Relaxed structures from a DFT study of the reaction SiHCl3(g) → SiCl3* + H* (dissociative adsorption) at neighbouring atoms of two dimers in one row (bare Ge and bare Ge) on clean Si(001)-2×1

They can include metastable forms and reference structures, such as a clean host or a free molecule. Learned potentials proposed many of the starting structures, and made any amorphous part.

A slab (Cl3Ge2H33Si111), relaxed in r2SCAN+rVV10 with the first 64 atoms held:
149
Lattice="15.3748 0 0 0 15.3748 0 0 0 27.5" pbc="T T F"
H 1.922 0.789 6
H 5.766 0.789 6
H 9.609 0.789 6
H 13.453 0.789 6
H 1.922 3.055 6
H 5.766 3.055 6
H 9.609 3.055 6
H 13.453 3.055 6
H 1.922 4.633 6
H 5.766 4.633 6
H 9.609 4.633 6
H 13.453 4.633 6
H 1.922 6.899 6
H 5.766 6.899 6
H 9.609 6.899 6
H 13.453 6.899 6
H 1.922 8.476 6
H 5.766 8.476 6
H 9.609 8.476 6
H 13.453 8.476 6
H 1.922 10.742 6
H 5.766 10.742 6
H 9.609 10.742 6
H 13.453 10.742 6
H 1.922 12.32 6
H 5.766 12.32 6
H 9.609 12.32 6
H 13.453 12.32 6
H 1.922 14.586 6
H 5.766 14.586 6
H 9.609 14.586 6
H 13.453 14.586 6
Si 1.922 1.922 6.968
Si 5.766 1.922 6.968
Si 9.609 1.922 6.968
Si 13.453 1.922 6.968
Si 1.922 5.766 6.968
Si 5.766 5.766 6.968
Si 9.609 5.766 6.968
Si 13.453 5.766 6.968
Si 1.922 9.609 6.968
Si 5.766 9.609 6.968
Si 9.609 9.609 6.968
Si 13.453 9.609 6.968
Si 1.922 13.453 6.968
Si 5.766 13.453 6.968
Si 9.609 13.453 6.968
Si 13.453 13.453 6.968
Si 0 1.922 8.327
Si 3.844 1.922 8.327
Si 7.687 1.922 8.327
Si 11.531 1.922 8.327
Si 0 5.766 8.327
Si 3.844 5.766 8.327
Si 7.687 5.766 8.327
Si 11.531 5.766 8.327
Si 0 9.609 8.327
Si 3.844 9.609 8.327
Si 7.687 9.609 8.327
Si 11.531 9.609 8.327
Si 0 13.453 8.327
Si 3.844 13.453 8.327
Si 7.687 13.453 8.327
Si 11.531 13.453 8.327
Si 3.9 0.002 9.679
Si 7.668 0.003 9.683
Si 11.587 -0.001 9.686
Si 15.35 0 9.685
Si 3.861 3.843 9.688
Si 7.625 3.845 9.684
Si 11.544 3.844 9.687
Si 15.31 3.843 9.678
Si 3.903 7.685 9.681
Si 7.669 7.684 9.684
Si 11.587 7.687 9.687
Si 15.352 7.688 9.686
Si 3.861 11.531 9.686
Si 7.642 11.53 9.684
Si 11.562 11.531 9.68
Si 15.315 11.531 9.68
Si 1.946 0.001 10.936
Si 9.628 0.005 10.947
Si 1.888 3.843 10.938
Si 9.575 3.846 10.95
Si 1.949 7.689 10.939
Si 1.893 11.53 10.943
Si 9.601 11.53 10.943
Si 9.629 7.682 10.951
Si 5.788 0.01 11.132
Si 5.74 3.841 11.147
Si 13.425 3.843 11.136
Si 5.791 7.675 11.136
Si 13.476 7.695 11.147
Si 5.75 11.53 11.132
Si 13.437 11.532 11.142
Si 13.475 15.368 11.147
Si 1.92 1.921 12.265
Si 9.61 1.926 12.279
Si 1.919 5.765 12.262
Si 9.614 5.763 12.288
Si 1.925 9.607 12.272
Si 9.678 9.609 12.266
Si 1.92 13.457 12.262
Si 9.673 13.454 12.264
Si 13.456 1.923 12.543
Si 13.456 5.763 12.542
Si 5.745 9.604 12.531
Si 5.743 13.458 12.529
Si 5.768 1.92 12.56
Si 5.766 5.76 12.562
Si 13.444 9.616 12.558
Si 13.443 13.449 12.559
Si 7.79 9.599 13.743
Si 3.733 1.813 13.804
Si 11.436 1.824 13.803
Si 0.104 2.027 13.8
Si 7.795 2.041 13.823
Si 7.794 5.608 13.82
Si 0.104 5.656 13.797
Si 3.729 5.866 13.8
Si 11.444 5.877 13.815
Si 3.737 9.496 13.812
Si 11.429 9.611 13.831
Si 0.104 9.72 13.8
Si 0.104 13.342 13.798
Si 7.782 13.491 13.753
Si 11.422 13.451 13.827
Si 3.728 13.563 13.797
Si 8.767 0.062 14.536
Si 2.838 3.839 14.533
Si 10.56 3.851 14.544
Si 0.98 7.689 14.531
Si 2.864 11.529 14.546
Si 0.985 15.37 14.533
Ge 8.758 7.622 14.63
Ge 8.853 11.545 14.614
Si 11.127 11.534 15.23
Si 10.971 15.348 15.22
Si 3.21 -0.001 15.261
Si 0.617 3.842 15.261
Si 8.335 3.829 15.282
Si 3.204 7.676 15.259
Si 11.046 7.726 15.263
Si 0.637 11.531 15.26
Cl 5.552 12.964 17.035
Cl 5.8 9.661 17.1
H 8.013 11.494 17.174
Si 6.65 11.398 17.728
Cl 6.726 11.445 19.747

A slab (Cl3Ge2H33Si111), relaxed in r2SCAN+rVV10 with the first 64 atoms held:
149
Lattice="15.3748 0 0 0 15.3748 0 0 0 27.5" pbc="T T F"
H 1.922 0.789 6
H 5.766 0.789 6
H 9.609 0.789 6
H 13.453 0.789 6
H 1.922 3.055 6
H 5.766 3.055 6
H 9.609 3.055 6
H 13.453 3.055 6
H 1.922 4.633 6
H 5.766 4.633 6
H 9.609 4.633 6
H 13.453 4.633 6
H 1.922 6.899 6
H 5.766 6.899 6
H 9.609 6.899 6
H 13.453 6.899 6
H 1.922 8.476 6
H 5.766 8.476 6
H 9.609 8.476 6
H 13.453 8.476 6
H 1.922 10.742 6
H 5.766 10.742 6
H 9.609 10.742 6
H 13.453 10.742 6
H 1.922 12.32 6
H 5.766 12.32 6
H 9.609 12.32 6
H 13.453 12.32 6
H 1.922 14.586 6
H 5.766 14.586 6
H 9.609 14.586 6
H 13.453 14.586 6
Si 1.922 1.922 6.968
Si 5.766 1.922 6.968
Si 9.609 1.922 6.968
Si 13.453 1.922 6.968
Si 1.922 5.766 6.968
Si 5.766 5.766 6.968
Si 9.609 5.766 6.968
Si 13.453 5.766 6.968
Si 1.922 9.609 6.968
Si 5.766 9.609 6.968
Si 9.609 9.609 6.968
Si 13.453 9.609 6.968
Si 1.922 13.453 6.968
Si 5.766 13.453 6.968
Si 9.609 13.453 6.968
Si 13.453 13.453 6.968
Si 0 1.922 8.327
Si 3.844 1.922 8.327
Si 7.687 1.922 8.327
Si 11.531 1.922 8.327
Si 0 5.766 8.327
Si 3.844 5.766 8.327
Si 7.687 5.766 8.327
Si 11.531 5.766 8.327
Si 0 9.609 8.327
Si 3.844 9.609 8.327
Si 7.687 9.609 8.327
Si 11.531 9.609 8.327
Si 0 13.453 8.327
Si 3.844 13.453 8.327
Si 7.687 13.453 8.327
Si 11.531 13.453 8.327
Si 3.908 0.001 9.681
Si 7.672 -0.001 9.688
Si 11.593 -0.001 9.683
Si 15.361 0 9.683
Si 3.859 3.843 9.685
Si 7.623 3.845 9.684
Si 11.546 3.843 9.683
Si 15.311 3.843 9.679
Si 3.908 7.687 9.684
Si 7.672 7.689 9.69
Si 11.591 7.689 9.685
Si 15.361 7.687 9.683
Si 3.861 11.531 9.685
Si 7.623 11.53 9.684
Si 11.546 11.531 9.683
Si 15.313 11.532 9.677
Si 1.955 0.001 10.94
Si 1.889 3.844 10.939
Si 9.579 3.843 10.942
Si 1.954 7.687 10.943
Si 1.891 11.531 10.937
Si 9.579 11.528 10.943
Si 9.641 15.366 10.949
Si 9.639 7.696 10.954
Si 5.792 0.002 11.141
Si 13.484 0.001 11.136
Si 5.734 3.843 11.143
Si 13.425 3.84 11.133
Si 5.793 7.687 11.145
Si 13.484 7.686 11.134
Si 5.736 11.532 11.145
Si 13.427 11.534 11.13
Si 1.921 1.923 12.267
Si 9.609 1.92 12.27
Si 1.916 5.763 12.269
Si 9.611 5.764 12.271
Si 1.917 9.612 12.268
Si 9.603 9.621 12.288
Si 9.605 13.441 12.278
Si 1.922 13.452 12.265
Si 13.455 1.921 12.543
Si 13.45 5.76 12.536
Si 13.454 9.615 12.531
Si 13.46 13.453 12.538
Si 5.764 1.922 12.554
Si 5.76 5.763 12.556
Si 5.763 9.608 12.554
Si 5.764 13.458 12.551
Si 3.733 1.817 13.807
Si 11.431 1.814 13.798
Si 0.103 2.03 13.801
Si 7.793 2.026 13.806
Si 0.094 5.649 13.796
Si 7.797 5.627 13.788
Si 3.73 5.871 13.807
Si 11.436 5.882 13.799
Si 3.732 9.507 13.804
Si 11.446 9.503 13.801
Si 0.095 9.726 13.794
Si 7.785 9.745 13.807
Si 0.106 13.343 13.799
Si 7.786 13.357 13.809
Si 11.44 13.547 13.795
Si 3.735 13.563 13.804
Si 0.982 0 14.536
Si 8.685 0 14.521
Si 2.844 3.844 14.542
Si 10.555 3.849 14.525
Si 0.956 7.687 14.518
Si 2.847 11.535 14.538
Si 10.572 11.525 14.548
Ge 8.657 7.687 14.637
Si 3.17 7.69 15.238
Si 10.909 15.368 15.248
Si 3.205 0.001 15.262
Si 0.616 3.843 15.266
Si 8.334 3.836 15.25
Si 11 7.691 15.302
Si 0.621 11.532 15.264
Ge 8.283 11.547 15.404
H 7.903 7.562 16.663
Cl 5.704 5.936 17.503
Cl 5.799 9.271 17.564
Si 6.875 7.567 17.744
Cl 7.833 7.508 19.52

A slab (Cl3Ge2H33Si111), relaxed in r2SCAN+rVV10 with the first 64 atoms held:
149
Lattice="15.3748 0 0 0 15.3748 0 0 0 27.5" pbc="T T F"
H 1.922 0.789 6
H 5.766 0.789 6
H 9.609 0.789 6
H 13.453 0.789 6
H 1.922 3.055 6
H 5.766 3.055 6
H 9.609 3.055 6
H 13.453 3.055 6
H 1.922 4.633 6
H 5.766 4.633 6
H 9.609 4.633 6
H 13.453 4.633 6
H 1.922 6.899 6
H 5.766 6.899 6
H 9.609 6.899 6
H 13.453 6.899 6
H 1.922 8.476 6
H 5.766 8.476 6
H 9.609 8.476 6
H 13.453 8.476 6
H 1.922 10.742 6
H 5.766 10.742 6
H 9.609 10.742 6
H 13.453 10.742 6
H 1.922 12.32 6
H 5.766 12.32 6
H 9.609 12.32 6
H 13.453 12.32 6
H 1.922 14.586 6
H 5.766 14.586 6
H 9.609 14.586 6
H 13.453 14.586 6
Si 1.922 1.922 6.968
Si 5.766 1.922 6.968
Si 9.609 1.922 6.968
Si 13.453 1.922 6.968
Si 1.922 5.766 6.968
Si 5.766 5.766 6.968
Si 9.609 5.766 6.968
Si 13.453 5.766 6.968
Si 1.922 9.609 6.968
Si 5.766 9.609 6.968
Si 9.609 9.609 6.968
Si 13.453 9.609 6.968
Si 1.922 13.453 6.968
Si 5.766 13.453 6.968
Si 9.609 13.453 6.968
Si 13.453 13.453 6.968
Si 0 1.922 8.327
Si 3.844 1.922 8.327
Si 7.687 1.922 8.327
Si 11.531 1.922 8.327
Si 0 5.766 8.327
Si 3.844 5.766 8.327
Si 7.687 5.766 8.327
Si 11.531 5.766 8.327
Si 0 9.609 8.327
Si 3.844 9.609 8.327
Si 7.687 9.609 8.327
Si 11.531 9.609 8.327
Si 0 13.453 8.327
Si 3.844 13.453 8.327
Si 7.687 13.453 8.327
Si 11.531 13.453 8.327
Si 3.906 0.001 9.681
Si 7.671 -0.001 9.689
Si 11.591 -0.001 9.684
Si 15.358 0 9.683
Si 3.859 3.843 9.685
Si 7.624 3.844 9.685
Si 11.546 3.843 9.684
Si 15.31 3.843 9.68
Si 3.909 7.686 9.681
Si 7.674 7.689 9.69
Si 11.592 7.689 9.685
Si 15.36 7.687 9.684
Si 3.861 11.532 9.683
Si 7.625 11.53 9.684
Si 11.549 11.532 9.682
Si 15.312 11.531 9.679
Si 1.952 -0.001 10.939
Si 1.889 3.843 10.939
Si 9.58 3.845 10.945
Si 1.955 7.687 10.94
Si 1.891 11.53 10.938
Si 9.584 11.532 10.94
Si 9.642 7.697 10.954
Si 9.639 15.369 10.951
Si 5.79 0.004 11.141
Si 13.481 0 11.136
Si 5.735 3.84 11.142
Si 13.424 3.843 11.136
Si 5.794 7.685 11.142
Si 13.483 7.687 11.137
Si 5.735 11.535 11.141
Si 13.427 11.529 11.134
Si 1.915 1.921 12.265
Si 9.606 1.922 12.273
Si 1.921 5.764 12.266
Si 9.611 5.767 12.273
Si 1.924 9.609 12.266
Si 9.611 9.626 12.283
Si 9.602 13.443 12.278
Si 1.918 13.451 12.265
Si 13.45 1.921 12.543
Si 13.451 5.764 12.542
Si 5.762 9.61 12.544
Si 13.455 9.609 12.54
Si 5.76 13.46 12.549
Si 13.455 13.45 12.539
Si 5.763 1.922 12.557
Si 5.762 5.76 12.551
Si 3.727 1.813 13.803
Si 11.427 1.812 13.8
Si 0.098 2.028 13.799
Si 7.792 2.031 13.813
Si 7.798 5.625 13.784
Si 0.102 5.657 13.797
Si 3.733 5.869 13.804
Si 11.433 5.88 13.805
Si 3.738 9.504 13.803
Si 11.444 9.497 13.814
Si 0.106 9.716 13.797
Si 7.789 9.749 13.782
Si 0.102 13.339 13.798
Si 7.781 13.361 13.807
Si 11.434 13.542 13.796
Si 3.731 13.561 13.803
Si 8.685 0.003 14.522
Si 2.84 3.842 14.539
Si 10.553 3.848 14.533
Si 0.985 7.685 14.534
Si 2.844 11.531 14.534
Si 0.975 15.372 14.535
Ge 8.625 7.691 14.647
Si 10.565 11.519 14.554
Si 3.197 0 15.26
Si 0.613 3.843 15.26
Si 8.331 3.842 15.26
Si 3.21 7.687 15.257
Si 10.978 7.683 15.31
Si 0.619 11.527 15.264
Si 10.909 15.364 15.251
Ge 8.265 11.544 15.392
Cl 7.286 7.751 17.166
H 9.563 9.495 17.515
Si 8.662 8.722 18.371
Cl 9.675 7.325 19.421
Cl 7.626 9.936 19.613

A slab (Cl3Ge2H35Si111), relaxed in r2SCAN+rVV10 with the first 64 atoms held:
151
Lattice="15.3748 0 0 0 15.3748 0 0 0 27.5" pbc="T T F"
H 1.922 0.789 6
H 5.766 0.789 6
H 9.609 0.789 6
H 13.453 0.789 6
H 1.922 3.055 6
H 5.766 3.055 6
H 9.609 3.055 6
H 13.453 3.055 6
H 1.922 4.633 6
H 5.766 4.633 6
H 9.609 4.633 6
H 13.453 4.633 6
H 1.922 6.899 6
H 5.766 6.899 6
H 9.609 6.899 6
H 13.453 6.899 6
H 1.922 8.476 6
H 5.766 8.476 6
H 9.609 8.476 6
H 13.453 8.476 6
H 1.922 10.742 6
H 5.766 10.742 6
H 9.609 10.742 6
H 13.453 10.742 6
H 1.922 12.32 6
H 5.766 12.32 6
H 9.609 12.32 6
H 13.453 12.32 6
H 1.922 14.586 6
H 5.766 14.586 6
H 9.609 14.586 6
H 13.453 14.586 6
Si 1.922 1.922 6.968
Si 5.766 1.922 6.968
Si 9.609 1.922 6.968
Si 13.453 1.922 6.968
Si 1.922 5.766 6.968
Si 5.766 5.766 6.968
Si 9.609 5.766 6.968
Si 13.453 5.766 6.968
Si 1.922 9.609 6.968
Si 5.766 9.609 6.968
Si 9.609 9.609 6.968
Si 13.453 9.609 6.968
Si 1.922 13.453 6.968
Si 5.766 13.453 6.968
Si 9.609 13.453 6.968
Si 13.453 13.453 6.968
Si 0 1.922 8.327
Si 3.844 1.922 8.327
Si 7.687 1.922 8.327
Si 11.531 1.922 8.327
Si 0 5.766 8.327
Si 3.844 5.766 8.327
Si 7.687 5.766 8.327
Si 11.531 5.766 8.327
Si 0 9.609 8.327
Si 3.844 9.609 8.327
Si 7.687 9.609 8.327
Si 11.531 9.609 8.327
Si 0 13.453 8.327
Si 3.844 13.453 8.327
Si 7.687 13.453 8.327
Si 11.531 13.453 8.327
Si 3.9 0.003 9.676
Si 7.674 0.002 9.686
Si 11.592 0.001 9.685
Si 15.355 0.001 9.688
Si 3.863 3.843 9.687
Si 7.631 3.845 9.689
Si 11.545 3.841 9.688
Si 15.315 3.841 9.68
Si 3.901 7.686 9.679
Si 7.663 7.688 9.682
Si 11.583 7.689 9.685
Si 15.354 7.686 9.685
Si 3.862 11.531 9.683
Si 7.638 11.529 9.685
Si 11.558 11.53 9.681
Si 15.315 11.533 9.679
Si 1.951 0 10.941
Si 1.893 3.842 10.942
Si 1.948 7.684 10.939
Si 9.625 7.695 10.945
Si 1.893 11.531 10.939
Si 9.598 11.518 10.945
Si 9.64 0 10.951
Si 9.584 3.845 10.962
Si 5.786 0.012 11.126
Si 13.478 -0.001 11.148
Si 5.74 3.847 11.145
Si 13.428 3.834 11.136
Si 5.784 7.681 11.136
Si 13.473 7.688 11.139
Si 5.744 11.53 11.131
Si 13.434 11.538 11.138
Si 9.652 13.444 12.25
Si 1.923 1.92 12.269
Si 9.608 1.918 12.295
Si 1.924 5.764 12.27
Si 9.576 5.777 12.267
Si 1.919 9.607 12.262
Si 9.611 9.606 12.274
Si 1.925 13.452 12.267
Si 13.463 5.756 12.534
Si 5.75 9.609 12.535
Si 13.459 9.614 12.541
Si 5.742 13.464 12.518
Si 5.762 1.922 12.552
Si 13.449 1.921 12.56
Si 5.769 5.765 12.557
Si 13.449 13.454 12.559
Si 7.79 13.462 13.709
Si 3.737 1.817 13.807
Si 11.427 1.805 13.836
Si 0.108 2.023 13.805
Si 7.778 2.032 13.828
Si 0.107 5.655 13.803
Si 7.804 5.69 13.796
Si 11.424 5.794 13.761
Si 3.741 5.876 13.806
Si 3.73 9.504 13.792
Si 7.788 9.598 13.75
Si 11.423 9.605 13.776
Si 0.108 9.72 13.799
Si 0.111 13.341 13.801
Si 11.411 13.519 13.801
Si 3.737 13.565 13.804
Si 2.856 3.848 14.542
Si 0.988 7.689 14.532
Si 2.86 11.533 14.538
Si 0.997 15.369 14.538
Si 8.714 0.042 14.561
Si 10.485 3.808 14.551
Ge 8.365 7.665 15.031
Si 10.809 7.693 15.014
Ge 8.441 11.546 14.978
Si 10.884 11.553 14.989
Si 8.267 3.864 15.244
Si 3.221 0.001 15.267
Si 0.63 3.84 15.259
Si 3.212 7.694 15.258
Si 0.632 11.531 15.267
Si 10.932 15.346 15.263
H 11.378 7.671 16.391
H 11.372 11.536 16.398
H 7.821 7.695 16.465
Cl 5.488 10.962 16.98
Si 7.417 11.671 17.096
Cl 7.328 13.612 17.75
Cl 8.4 10.556 18.495

A slab (Cl3Ge2H33Si111), relaxed in r2SCAN+rVV10 with the first 64 atoms held:
149
Lattice="15.3748 0 0 0 15.3748 0 0 0 27.5" pbc="T T F"
H 1.922 0.789 6
H 5.766 0.789 6
H 9.609 0.789 6
H 13.453 0.789 6
H 1.922 3.055 6
H 5.766 3.055 6
H 9.609 3.055 6
H 13.453 3.055 6
H 1.922 4.633 6
H 5.766 4.633 6
H 9.609 4.633 6
H 13.453 4.633 6
H 1.922 6.899 6
H 5.766 6.899 6
H 9.609 6.899 6
H 13.453 6.899 6
H 1.922 8.476 6
H 5.766 8.476 6
H 9.609 8.476 6
H 13.453 8.476 6
H 1.922 10.742 6
H 5.766 10.742 6
H 9.609 10.742 6
H 13.453 10.742 6
H 1.922 12.32 6
H 5.766 12.32 6
H 9.609 12.32 6
H 13.453 12.32 6
H 1.922 14.586 6
H 5.766 14.586 6
H 9.609 14.586 6
H 13.453 14.586 6
Si 1.922 1.922 6.968
Si 5.766 1.922 6.968
Si 9.609 1.922 6.968
Si 13.453 1.922 6.968
Si 1.922 5.766 6.968
Si 5.766 5.766 6.968
Si 9.609 5.766 6.968
Si 13.453 5.766 6.968
Si 1.922 9.609 6.968
Si 5.766 9.609 6.968
Si 9.609 9.609 6.968
Si 13.453 9.609 6.968
Si 1.922 13.453 6.968
Si 5.766 13.453 6.968
Si 9.609 13.453 6.968
Si 13.453 13.453 6.968
Si 0 1.922 8.327
Si 3.844 1.922 8.327
Si 7.687 1.922 8.327
Si 11.531 1.922 8.327
Si 0 5.766 8.327
Si 3.844 5.766 8.327
Si 7.687 5.766 8.327
Si 11.531 5.766 8.327
Si 0 9.609 8.327
Si 3.844 9.609 8.327
Si 7.687 9.609 8.327
Si 11.531 9.609 8.327
Si 0 13.453 8.327
Si 3.844 13.453 8.327
Si 7.687 13.453 8.327
Si 11.531 13.453 8.327
Si 3.899 0.004 9.675
Si 7.67 0.002 9.684
Si 11.59 0 9.685
Si 15.355 0.001 9.686
Si 3.862 3.843 9.686
Si 7.628 3.845 9.687
Si 11.544 3.842 9.688
Si 15.315 3.842 9.678
Si 3.902 7.685 9.678
Si 7.666 7.688 9.686
Si 11.582 7.689 9.687
Si 15.356 7.686 9.683
Si 3.862 11.531 9.683
Si 7.641 11.528 9.689
Si 11.556 11.529 9.683
Si 15.317 11.533 9.678
Si 1.95 0 10.94
Si 1.892 3.842 10.94
Si 1.949 7.684 10.938
Si 1.894 11.532 10.94
Si 9.636 15.372 10.947
Si 9.581 3.843 10.958
Si 9.628 7.689 10.956
Si 9.602 11.513 10.956
Si 5.783 0.015 11.125
Si 13.479 0.001 11.144
Si 5.738 3.846 11.145
Si 13.429 3.834 11.132
Si 5.784 7.68 11.136
Si 13.476 7.688 11.136
Si 5.743 11.531 11.132
Si 13.435 11.539 11.136
Si 1.919 1.921 12.268
Si 9.605 1.914 12.287
Si 1.922 5.763 12.267
Si 9.572 5.769 12.275
Si 1.921 9.606 12.262
Si 9.606 9.6 12.294
Si 9.646 13.443 12.254
Si 1.921 13.454 12.268
Si 13.473 5.757 12.529
Si 5.744 9.608 12.533
Si 13.472 9.614 12.535
Si 5.737 13.469 12.516
Si 5.761 1.922 12.554
Si 13.453 1.923 12.554
Si 5.767 5.763 12.558
Si 13.454 13.457 12.553
Si 7.782 13.47 13.71
Si 3.733 1.815 13.806
Si 11.427 1.813 13.817
Si 0.107 2.028 13.807
Si 7.781 2.038 13.825
Si 0.111 5.654 13.804
Si 7.798 5.678 13.801
Si 11.44 5.795 13.76
Si 3.736 5.876 13.803
Si 3.729 9.503 13.795
Si 7.773 9.597 13.757
Si 11.45 9.61 13.783
Si 0.114 9.722 13.802
Si 0.109 13.346 13.804
Si 11.422 13.539 13.795
Si 3.733 13.568 13.804
Si 0.993 -0.001 14.541
Si 2.85 3.847 14.538
Si 10.495 3.817 14.542
Si 0.989 7.688 14.534
Si 2.86 11.535 14.537
Si 8.718 0.047 14.554
Si 10.871 11.565 14.933
Ge 8.346 7.658 15.03
Si 10.791 7.692 14.964
Ge 8.435 11.55 14.972
Si 3.218 0.003 15.271
Si 0.627 3.842 15.268
Si 8.28 3.861 15.253
Si 3.212 7.692 15.26
Si 0.634 11.534 15.268
Si 10.938 15.363 15.256
H 7.821 7.685 16.47
Cl 5.495 10.993 16.991
Si 7.434 11.678 17.102
Cl 7.372 13.615 17.766
Cl 8.41 10.542 18.489
